Relaxed surfaces of Hf5ScPd16Si7 (Pmm2)

Miller indices refer to the conventional cell with roughly a = 8.6 Å, b = 12.1 Å, c = 8.6 Å. A slab's termination, or an adsorbate's site, needn't be the most stable one. Unless it was free, the lattice is the bulk crystal's, which may come from another functional.

A (001) slab (20 Hf, 64 Pd, 4 Sc and 28 Si atoms), relaxed in r2SCAN with the first 58 atoms held:
116
Lattice="8.5637 0 0 0 12.1253 0 0 0 30.6437" pbc="T T F"
Pd 4.282 4.08 11.773
Pd 4.282 8.045 11.773
Hf 1.732 0 12.022
Hf 6.832 0 12.022
Pd 0 4.662 12.274
Pd 0 7.463 12.274
Si 2.14 3.036 12.432
Si 6.424 3.036 12.432
Si 2.14 9.089 12.432
Si 6.424 9.089 12.432
Pd 4.282 1.406 12.587
Pd 4.282 10.72 12.587
Hf 2.571 6.063 12.848
Hf 5.993 6.063 12.848
Pd 0 1.971 13.075
Pd 0 10.155 13.075
Si 0 0 14.578
Si 4.282 0 14.572
Pd 2.296 1.406 14.573
Pd 6.268 1.406 14.573
Hf 4.282 3.594 14.562
Pd 1.489 4.084 14.568
Pd 7.075 4.084 14.568
Si 0 6.063 14.574
Pd 1.489 8.041 14.568
Pd 7.075 8.041 14.568
Hf 4.282 8.531 14.562
Pd 2.296 10.719 14.573
Pd 6.268 10.719 14.573
Pd 0 1.973 16.066
Pd 0 10.152 16.066
Sc 2.546 6.063 16.302
Sc 6.018 6.063 16.302
Pd 4.282 1.405 16.56
Pd 4.282 10.72 16.56
Si 2.145 3.04 16.712
Si 6.419 3.04 16.712
Si 2.145 9.085 16.712
Si 6.419 9.085 16.712
Pd 0 4.64 16.864
Pd 0 7.486 16.864
Hf 1.727 0 17.128
Hf 6.837 0 17.128
Pd 4.282 4.08 17.368
Pd 4.282 8.045 17.368
Si 0 6.063 18.832
Si 4.282 6.063 18.843
Si 4.282 0 18.855
Pd 2.786 1.971 18.857
Pd 5.778 1.971 18.857
Hf 0 2.444 18.852
Pd 1.986 4.652 18.867
Pd 6.577 4.652 18.867
Pd 1.986 7.474 18.867
Pd 6.577 7.474 18.867
Hf 0 9.682 18.852
Pd 2.786 10.154 18.857
Pd 5.778 10.154 18.857
Pd 0 1.711 7.582
Pd 0 10.414 7.582
Pd 4.282 1.385 8.03
Sc 2.357 6.063 7.973
Sc 6.207 6.063 7.973
Pd 4.282 10.74 8.03
Si 2.125 2.999 8.166
Si 6.439 2.999 8.166
Si 2.125 9.126 8.166
Si 6.439 9.126 8.166
Pd 0 4.413 8.276
Pd 0 7.713 8.276
Hf 1.854 0 8.605
Hf 6.71 0 8.605
Pd 4.282 4.123 8.679
Pd 4.282 8.002 8.679
Si 0 6.063 10.106
Si 4.282 0 10.265
Pd 2.796 1.99 10.317
Pd 5.768 1.99 10.317
Hf 0 2.408 10.294
Pd 1.993 4.651 10.3
Pd 6.571 4.651 10.3
Si 4.282 6.063 10.263
Pd 1.993 7.474 10.3
Pd 6.571 7.474 10.3
Hf 0 9.717 10.294
Pd 2.796 10.136 10.317
Pd 5.768 10.136 10.317
Pd 4.282 4.069 20.392
Pd 4.282 8.056 20.392
Hf 1.737 0 20.593
Hf 6.826 0 20.593
Pd 0 4.667 20.825
Pd 0 7.459 20.825
Si 2.091 3.02 20.993
Si 6.473 3.02 20.993
Si 2.091 9.105 20.993
Si 6.473 9.105 20.993
Pd 4.282 1.371 21.129
Pd 4.282 10.755 21.129
Hf 2.528 6.063 21.382
Hf 6.036 6.063 21.382
Pd 0 1.999 21.694
Pd 0 10.126 21.694
Hf 4.282 3.395 22.993
Si 0 6.063 22.994
Hf 4.282 8.731 22.993
Si 0 0 23.088
Pd 2.275 1.374 23.062
Pd 6.289 1.374 23.062
Pd 1.616 4.154 23.109
Pd 6.948 4.154 23.109
Pd 1.616 7.972 23.109
Pd 6.948 7.972 23.109
Pd 2.275 10.751 23.062
Pd 6.289 10.751 23.062
Si 4.282 0 23.246

A (001) slab (20 Hf, 64 Pd, 4 Sc and 28 Si atoms), relaxed in r2SCAN with the first 58 atoms held:
116
Lattice="8.5637 0 0 0 12.1253 0 0 0 30.6435" pbc="T T F"
Si 4.282 0 11.793
Pd 2.786 1.971 11.795
Pd 5.778 1.971 11.795
Hf 0 2.444 11.79
Pd 1.986 4.652 11.805
Pd 6.577 4.652 11.805
Si 0 6.063 11.769
Si 4.282 6.063 11.781
Pd 1.986 7.474 11.805
Pd 6.577 7.474 11.805
Hf 0 9.682 11.79
Pd 2.786 10.154 11.795
Pd 5.778 10.154 11.795
Pd 4.282 4.08 13.276
Pd 4.282 8.045 13.276
Hf 1.732 0 13.525
Hf 6.832 0 13.525
Pd 0 4.662 13.777
Pd 0 7.463 13.777
Si 2.14 3.036 13.936
Si 6.424 3.036 13.936
Si 2.14 9.089 13.936
Si 6.424 9.089 13.936
Pd 4.282 1.406 14.09
Pd 4.282 10.72 14.09
Hf 2.571 6.063 14.351
Hf 5.993 6.063 14.351
Pd 0 1.971 14.578
Pd 0 10.155 14.578
Si 0 0 16.081
Si 4.282 0 16.076
Pd 2.296 1.406 16.077
Pd 6.268 1.406 16.077
Hf 4.282 3.594 16.066
Pd 1.489 4.084 16.071
Pd 7.075 4.084 16.071
Si 0 6.063 16.078
Pd 1.489 8.041 16.071
Pd 7.075 8.041 16.071
Hf 4.282 8.531 16.066
Pd 2.296 10.719 16.077
Pd 6.268 10.719 16.077
Pd 0 1.973 17.569
Pd 0 10.152 17.569
Sc 2.546 6.063 17.805
Sc 6.018 6.063 17.805
Pd 4.282 1.405 18.063
Pd 4.282 10.72 18.063
Si 2.145 3.04 18.215
Si 6.419 3.04 18.215
Si 2.145 9.085 18.215
Si 6.419 9.085 18.215
Pd 0 4.64 18.367
Pd 0 7.486 18.367
Hf 1.727 0 18.631
Hf 6.837 0 18.631
Pd 4.282 4.08 18.871
Pd 4.282 8.045 18.871
Si 4.282 0 7.394
Pd 1.62 4.14 7.544
Pd 6.944 4.14 7.544
Pd 1.62 7.986 7.544
Pd 6.944 7.986 7.544
Si 0 0 7.571
Pd 2.269 1.367 7.586
Pd 6.294 1.367 7.586
Hf 4.282 3.296 7.626
Si 0 6.063 7.645
Hf 4.282 8.829 7.626
Pd 2.269 10.758 7.586
Pd 6.294 10.758 7.586
Pd 0 2 8.958
Pd 0 10.125 8.958
Sc 2.478 6.063 9.292
Sc 6.086 6.063 9.292
Pd 4.282 1.364 9.528
Pd 4.282 10.761 9.528
Si 2.099 3.024 9.653
Si 6.464 3.024 9.653
Si 2.099 9.101 9.653
Si 6.464 9.101 9.653
Pd 0 4.65 9.804
Pd 0 7.475 9.804
Hf 1.723 0 10.068
Hf 6.841 0 10.068
Pd 4.282 4.072 10.242
Pd 4.282 8.053 10.242
Pd 2.79 1.981 20.349
Pd 5.773 1.981 20.349
Si 4.282 6.063 20.337
Pd 2.79 10.144 20.349
Pd 5.773 10.144 20.349
Si 4.282 0 20.411
Hf 0 2.428 20.362
Pd 1.996 4.637 20.361
Pd 6.567 4.637 20.361
Si 0 6.063 20.436
Pd 1.996 7.488 20.361
Pd 6.567 7.488 20.361
Hf 0 9.697 20.362
Pd 4.282 4.131 22.007
Pd 4.282 7.994 22.007
Hf 1.802 0 22.06
Hf 6.761 0 22.06
Pd 0 4.583 22.418
Pd 0 7.542 22.418
Si 2.117 3.021 22.505
Si 6.447 3.021 22.505
Si 2.117 9.104 22.505
Si 6.447 9.104 22.505
Pd 4.282 1.38 22.624
Hf 2.371 6.063 22.613
Hf 6.193 6.063 22.613
Pd 4.282 10.745 22.624
Pd 0 1.85 23.048
Pd 0 10.275 23.048

A (100) slab (20 Hf, 64 Pd, 4 Sc and 28 Si atoms), relaxed in r2SCAN with the first 58 atoms held:
116
Lattice="8.5656 0 0 0 12.1253 0 0 0 30.6316" pbc="T T F"
Si 4.289 0 11.782
Pd 2.786 1.971 11.782
Pd 5.777 1.973 11.782
Hf 8.563 2.444 11.782
Pd 6.575 4.64 11.782
Pd 1.985 4.662 11.782
Si 4.285 6.063 11.782
Si 8.543 6.063 11.782
Pd 1.985 7.463 11.782
Pd 6.575 7.486 11.782
Hf 8.563 9.682 11.782
Pd 2.786 10.155 11.782
Pd 5.777 10.152 11.782
Pd 4.279 4.084 13.27
Pd 4.279 8.041 13.27
Hf 1.733 0 13.514
Hf 6.839 0 13.509
Pd 0.013 4.652 13.768
Pd 0.013 7.474 13.768
Si 2.143 3.036 13.922
Si 6.423 3.04 13.927
Si 2.143 9.089 13.922
Si 6.423 9.085 13.927
Pd 4.284 1.406 14.078
Pd 4.284 10.719 14.078
Sc 6.013 6.063 14.328
Hf 2.559 6.063 14.353
Pd 0.002 1.971 14.568
Pd 0.002 10.154 14.568
Si 0.001 0 16.064
Si 4.284 0 16.064
Pd 2.298 1.406 16.064
Pd 6.271 1.405 16.064
Hf 4.274 3.594 16.064
Pd 1.484 4.08 16.064
Pd 7.079 4.08 16.064
Si 8.554 6.063 16.064
Pd 1.484 8.045 16.064
Pd 7.079 8.045 16.064
Hf 4.274 8.531 16.064
Pd 2.298 10.72 16.064
Pd 6.271 10.72 16.064
Pd 0.002 1.971 17.559
Pd 0.002 10.154 17.559
Hf 2.559 6.063 17.775
Sc 6.013 6.063 17.799
Pd 4.284 1.406 18.05
Pd 4.284 10.719 18.05
Si 2.143 3.036 18.205
Si 6.423 3.04 18.2
Si 2.143 9.089 18.205
Si 6.423 9.085 18.2
Pd 0.013 4.652 18.359
Pd 0.013 7.474 18.359
Hf 1.733 0 18.614
Hf 6.839 0 18.619
Pd 4.279 4.084 18.857
Pd 4.279 8.041 18.857
Si 4.286 0 7.377
Pd 6.953 4.135 7.535
Pd 1.64 4.172 7.53
Pd 1.64 7.953 7.53
Pd 6.953 7.99 7.535
Si 0.004 0 7.557
Pd 2.276 1.372 7.574
Pd 6.3 1.366 7.576
Hf 4.291 3.312 7.617
Si 8.55 6.063 7.636
Hf 4.291 8.813 7.617
Pd 2.276 10.753 7.574
Pd 6.3 10.759 7.576
Pd 0.002 1.999 8.945
Pd 0.002 10.126 8.945
Hf 2.476 6.063 9.297
Sc 6.073 6.063 9.276
Pd 4.285 1.366 9.514
Pd 4.285 10.76 9.514
Si 2.098 3.014 9.639
Si 6.472 3.023 9.645
Si 2.098 9.111 9.639
Si 6.472 9.102 9.645
Pd 0.012 4.656 9.802
Pd 0.012 7.469 9.802
Hf 1.73 0 10.053
Hf 6.84 0 10.055
Pd 4.277 4.077 10.222
Pd 4.277 8.048 10.222
Pd 2.79 1.987 20.333
Pd 5.768 1.983 20.32
Hf 0.002 2.422 20.347
Pd 1.995 4.653 20.324
Pd 1.995 7.473 20.324
Hf 0.002 9.704 20.347
Pd 2.79 10.139 20.333
Pd 5.768 10.142 20.32
Si 4.281 0 20.388
Pd 6.565 4.636 20.365
Si 4.321 6.063 20.35
Pd 6.565 7.49 20.365
Si 8.541 6.063 20.464
Hf 1.824 0 22.043
Hf 6.743 0 22.037
Pd 4.273 4.129 21.981
Pd 4.273 7.996 21.981
Pd 0.026 4.514 22.382
Pd 0.026 7.611 22.382
Si 2.122 3.016 22.497
Si 6.449 3.006 22.462
Si 2.122 9.109 22.497
Si 6.449 9.119 22.462
Pd 4.288 1.381 22.606
Hf 2.365 6.063 22.581
Pd 4.288 10.744 22.606
Sc 6.198 6.063 22.694
Pd 8.565 1.792 23.043
Pd 8.565 10.333 23.043

A (010) slab (10 Hf, 32 Pd, 2 Sc and 14 Si atoms), relaxed in r2SCAN with the first 22 atoms held:
58
Lattice="8.5637 0 0 0 8.5656 0 0 0 26.5326" pbc="T T F"
Pd 1.986 0.013 11.938
Pd 6.577 0.013 11.938
Pd 0 1.985 11.927
Pd 0 6.575 11.949
Pd 4.282 1.484 12.509
Pd 1.489 4.279 12.505
Pd 7.075 4.279 12.505
Pd 4.282 7.079 12.509
Hf 4.282 4.274 12.995
Si 2.145 6.423 13.549
Si 6.419 6.423 13.549
Si 2.14 2.143 13.553
Si 6.424 2.143 13.553
Hf 0 8.563 14.146
Pd 2.786 0.002 14.618
Pd 5.778 0.002 14.618
Pd 0 2.786 14.618
Pd 0 5.777 14.616
Pd 4.282 2.298 15.183
Pd 2.296 4.284 15.183
Pd 6.268 4.284 15.183
Pd 4.282 6.271 15.184
Si 2.139 2.136 7.822
Si 6.424 2.136 7.822
Si 2.142 6.42 7.821
Si 6.422 6.42 7.821
Hf 4.282 4.249 8.243
Pd 4.282 1.472 8.475
Pd 1.492 4.279 8.486
Pd 7.072 4.279 8.486
Pd 4.282 7.059 8.486
Pd 0 6.55 9.047
Pd 0 1.998 9.095
Pd 2.006 8.561 9.072
Pd 6.558 8.561 9.072
Si 0 4.282 10.485
Si 0 8.533 10.46
Si 4.282 8.549 10.484
Hf 2.561 2.548 10.614
Hf 6.003 2.548 10.614
Sc 2.541 6.018 10.618
Sc 6.023 6.018 10.618
Hf 1.765 1.767 16.583
Hf 6.798 1.767 16.583
Si 0 4.288 16.611
Hf 1.762 6.804 16.577
Hf 6.801 6.804 16.577
Si 4.282 8.562 16.611
Si 4.282 4.282 16.726
Pd 4.282 2.168 17.94
Pd 2.168 4.285 17.94
Pd 6.396 4.285 17.94
Pd 4.282 6.396 17.939
Pd 2.619 0 18.515
Pd 5.944 0 18.515
Pd 0 2.622 18.514
Pd 0 5.948 18.516
Hf 0 0.001 18.661

A (011) slab (20 Hf, 64 Pd, 4 Sc and 28 Si atoms), relaxed in r2SCAN with the first 44 atoms held:
116
Lattice="8.5637 0 0 0 14.8456 0 0 0 27.7205" pbc="T T F"
Si 0 2.482 11.81
Si 2.145 6.184 11.812
Si 6.419 6.184 11.812
Si 4.282 9.904 11.809
Si 2.14 13.62 11.807
Si 6.424 13.62 11.807
Pd 1.489 0.862 12.946
Pd 7.075 0.862 12.946
Pd 0 4.965 12.859
Pd 4.282 5.713 12.948
Pd 2.786 8.295 12.947
Pd 5.778 8.295 12.947
Pd 4.282 12.378 12.874
Pd 0 13.12 12.946
Hf 4.282 0.459 13.224
Sc 2.546 3.479 13.221
Sc 6.018 3.479 13.221
Hf 0 7.906 13.216
Hf 1.732 10.903 13.224
Hf 6.832 10.903 13.224
Pd 0 2.641 14.501
Pd 1.986 6.111 14.502
Pd 6.577 6.111 14.502
Pd 4.282 10.081 14.496
Pd 2.296 13.524 14.496
Pd 6.268 13.524 14.496
Pd 4.282 2.475 15.236
Pd 0 9.901 15.22
Si 2.145 1.247 15.3
Si 6.419 1.247 15.3
Si 0 4.939 15.287
Si 4.282 4.945 15.297
Si 2.14 8.66 15.31
Si 6.424 8.66 15.31
Si 0 12.378 15.311
Si 4.282 12.375 15.307
Pd 0 0.002 15.388
Pd 4.282 7.427 15.374
Pd 1.986 3.806 16.13
Pd 6.577 3.806 16.13
Pd 0 7.241 16.119
Pd 2.296 11.227 16.118
Pd 6.268 11.227 16.118
Pd 4.282 14.669 16.119
Pd 2.064 1.193 7.732
Pd 6.5 1.193 7.732
Pd 4.282 5.051 7.719
Pd 2.218 8.622 7.721
Pd 6.346 8.622 7.721
Pd 0 12.47 7.718
Pd 0 4.964 8.139
Pd 4.282 12.378 8.16
Si 0 0.006 8.257
Si 2.123 3.723 8.336
Si 6.44 3.723 8.336
Si 0 7.428 8.332
Si 4.282 7.435 8.254
Si 2.153 11.146 8.333
Si 6.411 11.146 8.333
Si 4.282 14.837 8.331
Pd 4.282 2.485 8.419
Pd 0 9.909 8.449
Pd 0 2.347 9.114
Pd 2.261 6.263 9.118
Pd 6.302 6.263 9.118
Pd 4.282 9.766 9.117
Pd 2.017 13.681 9.122
Pd 6.546 13.681 9.122
Hf 2.553 1.476 10.402
Hf 6.01 1.476 10.402
Hf 4.282 4.507 10.376
Hf 1.744 8.893 10.4
Hf 6.819 8.893 10.4
Hf 0 11.92 10.398
Pd 0 0.012 10.704
Pd 1.49 4.094 10.68
Pd 7.074 4.094 10.68
Pd 0 6.685 10.681
Pd 4.282 7.432 10.705
Pd 2.789 11.515 10.686
Pd 5.774 11.515 10.686
Pd 4.282 14.089 10.679
Hf 0 2.032 17.366
Hf 2.538 6.414 17.407
Hf 6.026 6.414 17.407
Hf 4.282 9.467 17.393
Hf 1.768 13.833 17.363
Hf 6.795 13.833 17.363
Pd 4.282 4.168 17.63
Pd 0 11.641 17.635
Pd 2.792 1.607 17.658
Pd 5.772 1.607 17.658
Pd 1.479 9.041 17.654
Pd 7.085 9.041 17.654
Pd 0 4.96 17.763
Pd 4.282 12.379 17.755
Si 4.282 0.04 18.919
Si 2.16 3.66 18.912
Si 6.404 3.66 18.912
Si 0 7.45 18.907
Si 2.114 11.125 18.9
Si 6.449 11.125 18.9
Pd 4.282 2.482 19.92
Pd 0 3.168 19.949
Pd 1.579 5.825 19.936
Pd 6.984 5.825 19.936
Pd 0 10.004 19.876
Pd 4.282 10.587 19.926
Pd 2.755 13.262 19.945
Pd 5.809 13.262 19.945
Hf 1.645 0.937 20.024
Hf 6.919 0.937 20.024
Hf 4.282 5.299 19.989
Hf 0 12.964 20.001
Sc 2.471 8.47 20.079
Sc 6.092 8.47 20.079

A (110) slab (20 Hf, 64 Pd, 4 Sc and 28 Si atoms), relaxed in r2SCAN with the first 44 atoms held:
116
Lattice="8.5656 0 0 0 14.8445 0 0 0 27.7372" pbc="T T F"
Pd 2.298 1.322 11.61
Pd 6.271 1.322 11.611
Pd 4.284 4.764 11.61
Pd 1.985 8.748 11.613
Pd 6.575 8.73 11.6
Pd 0.013 12.191 11.613
Pd 0.002 4.943 12.337
Pd 4.279 12.367 12.347
Si 0.001 2.47 12.421
Si 4.284 2.47 12.421
Si 2.143 6.186 12.423
Si 6.423 6.186 12.43
Si 4.285 9.892 12.421
Si 8.543 9.892 12.421
Si 2.143 13.599 12.419
Si 6.423 13.599 12.413
Pd 4.279 7.417 12.496
Pd 0.002 14.842 12.506
Pd 4.284 0.176 13.232
Pd 2.298 3.618 13.232
Pd 6.271 3.618 13.232
Pd 0.013 7.594 13.23
Pd 1.985 11.036 13.229
Pd 6.575 11.055 13.242
Hf 1.733 0.999 14.504
Hf 6.839 0.996 14.508
Hf 4.274 5.406 14.495
Hf 2.559 8.409 14.521
Sc 6.013 8.424 14.501
Hf 8.563 12.849 14.509
Pd 0.002 3.217 14.78
Pd 1.484 5.803 14.775
Pd 7.079 5.803 14.775
Pd 4.279 10.65 14.779
Pd 2.786 13.235 14.782
Pd 5.777 13.233 14.781
Pd 4.284 2.473 14.854
Pd 0.013 9.899 14.858
Si 4.289 0 15.919
Si 2.143 3.715 15.922
Si 6.423 3.721 15.921
Si 8.554 7.422 15.919
Si 2.143 11.13 15.915
Si 6.423 11.124 15.917
Sc 6.056 13.397 7.621
Hf 8.556 3.054 7.718
Hf 1.643 5.878 7.705
Hf 6.931 5.879 7.71
Hf 4.277 10.279 7.72
Pd 0.077 0.028 7.833
Pd 4.262 0.672 7.786
Pd 2.756 3.364 7.781
Pd 5.809 3.35 7.787
Pd 4.277 7.44 7.813
Pd 0 8.108 7.781
Pd 6.99 10.749 7.776
Pd 1.57 10.786 7.769
Hf 2.509 13.382 7.758
Si 2.103 1.24 8.818
Si 6.455 1.206 8.811
Si 4.288 4.993 8.79
Si 2.163 8.61 8.815
Si 6.399 8.612 8.82
Si 8.524 12.386 8.815
Pd 4.282 2.461 9.967
Pd 0.026 9.897 9.951
Pd 8.563 1.73 10.082
Pd 2.791 6.548 10.071
Pd 5.769 6.547 10.069
Pd 4.276 9.123 10.089
Pd 1.473 13.988 10.1
Pd 7.085 13.99 10.063
Sc 6.048 11.348 10.335
Hf 2.525 11.352 10.328
Hf 4.285 14.412 10.339
Hf 1.773 3.925 10.362
Hf 6.795 3.924 10.362
Hf 8.564 6.978 10.363
Pd 2.789 1.607 17.041
Pd 5.775 1.613 17.042
Pd 4.282 4.193 17.043
Pd 0.006 4.946 17.016
Pd 1.486 9.039 17.046
Pd 7.078 9.041 17.046
Pd 0.002 11.627 17.045
Pd 4.284 12.374 17.025
Hf 8.564 2.016 17.326
Hf 2.538 6.422 17.316
Sc 6.03 6.409 17.332
Hf 4.273 9.459 17.345
Hf 1.747 13.835 17.332
Hf 6.821 13.836 17.326
Pd 2.019 3.781 18.603
Pd 6.539 3.771 18.612
Pd 0 7.297 18.617
Pd 2.26 11.208 18.611
Pd 6.306 11.202 18.611
Pd 4.281 14.709 18.614
Pd 8.561 0.01 19.277
Pd 4.276 7.429 19.305
Si 2.147 1.245 19.394
Si 6.409 1.246 19.394
Si 4.289 4.936 19.39
Si 2.123 8.667 19.387
Si 6.443 8.657 19.386
Si 8.565 12.373 19.395
Si 8.553 4.957 19.459
Si 4.28 12.376 19.477
Pd 4.277 2.477 19.573
Pd 0.001 9.907 19.59
Pd 0.001 2.575 20.004
Pd 2.057 6.136 19.99
Pd 6.492 6.139 19.997
Pd 4.281 9.993 20.005
Pd 2.216 13.568 20.01
Pd 6.346 13.562 20.002

A (101) slab (20 Hf, 64 Pd, 4 Sc and 28 Si atoms), relaxed in r2SCAN with the first 44 atoms held:
116
Lattice="12.1122 0 0 0 12.1253 0 0 0 26.5308" pbc="T T F"
Pd 4.653 1.406 11.348
Pd 7.462 1.405 11.348
Pd 1.404 4.662 11.346
Pd 1.404 7.463 11.346
Pd 4.653 10.719 11.348
Pd 7.462 10.72 11.348
Pd 10.717 4.652 11.356
Pd 10.717 7.474 11.356
Pd 1.97 1.971 11.912
Pd 10.144 1.971 11.914
Pd 4.078 4.084 11.915
Pd 8.034 4.08 11.919
Pd 4.078 8.041 11.915
Pd 8.034 8.045 11.919
Pd 1.97 10.155 11.912
Pd 10.144 10.154 11.914
Hf 0.001 0 12.392
Sc 6.053 6.063 12.393
Si 3.033 0 12.975
Si 9.086 0 12.971
Si 0.003 3.036 12.971
Si 6.059 3.04 12.966
Si 3.031 6.063 12.972
Si 9.077 6.063 12.962
Si 0.003 9.089 12.971
Si 6.059 9.085 12.966
Hf 6.057 0 13.556
Hf 12.104 6.063 13.57
Pd 4.085 1.973 14.026
Pd 8.029 1.971 14.03
Pd 1.974 4.084 14.02
Pd 10.134 4.08 14.019
Pd 1.974 8.041 14.02
Pd 10.134 8.045 14.019
Pd 4.085 10.152 14.026
Pd 8.029 10.154 14.03
Pd 1.407 1.406 14.595
Pd 10.71 1.406 14.595
Pd 4.65 4.64 14.591
Pd 7.471 4.652 14.602
Pd 4.65 7.486 14.591
Pd 7.471 7.474 14.602
Pd 1.407 10.719 14.595
Pd 10.71 10.72 14.595
Hf 0.011 0 7.867
Hf 6.058 6.063 7.877
Pd 10.251 1.83 8.018
Pd 1.858 1.862 8.021
Pd 4.2 4.207 8.002
Pd 7.896 4.192 8.013
Pd 4.2 7.918 8.002
Pd 7.896 7.933 8.013
Pd 1.858 10.264 8.021
Pd 10.251 10.296 8.018
Pd 4.562 1.5 8.592
Pd 7.546 1.493 8.591
Pd 10.634 4.528 8.589
Pd 1.498 4.576 8.595
Pd 1.498 7.55 8.595
Pd 10.634 7.598 8.589
Pd 4.562 10.626 8.592
Pd 7.546 10.632 8.591
Si 6.056 0 9.806
Si 12.088 6.063 9.798
Hf 0 2.495 9.946
Si 3.031 3.042 9.92
Si 9.076 3.05 9.92
Hf 6.052 3.549 9.942
Hf 3.573 6.063 9.943
Sc 8.587 6.063 9.938
Hf 6.052 8.576 9.942
Si 3.031 9.083 9.92
Si 9.076 9.075 9.92
Hf 0 9.63 9.946
Hf 2.496 0 9.95
Hf 9.621 0 9.957
Hf 3.592 0 15.906
Hf 8.528 0 15.909
Hf 6.056 2.466 15.906
Hf 12.106 3.593 15.907
Sc 2.447 6.063 15.913
Hf 9.677 6.063 15.911
Hf 12.106 8.532 15.907
Hf 6.056 9.659 15.906
Si 3.02 3.04 16.039
Si 9.086 3.037 16.042
Si 6.038 6.063 16.05
Si 3.02 9.086 16.039
Si 9.086 9.088 16.042
Si -0.001 0 16.065
Pd 1.424 1.419 17.439
Pd 10.691 1.42 17.442
Pd 7.47 4.644 17.434
Pd 7.47 7.482 17.434
Pd 1.424 10.706 17.439
Pd 10.691 10.706 17.442
Pd 4.643 4.64 17.458
Pd 4.643 7.485 17.458
Pd 4.093 1.972 18.032
Pd 8.025 1.973 18.039
Pd 1.985 4.082 18.041
Pd 10.128 4.081 18.045
Pd 1.985 8.043 18.041
Pd 10.128 8.045 18.045
Pd 4.093 10.153 18.032
Pd 8.025 10.153 18.039
Hf 6.058 0 18.272
Sc 12.104 6.063 18.368
Si 3.032 0 18.7
Si 9.084 0 18.707
Si 0.002 3.029 18.698
Si 6.059 3.039 18.704
Si 3.04 6.063 18.695
Si 9.072 6.063 18.698
Si 0.002 9.096 18.698
Si 6.059 9.087 18.704
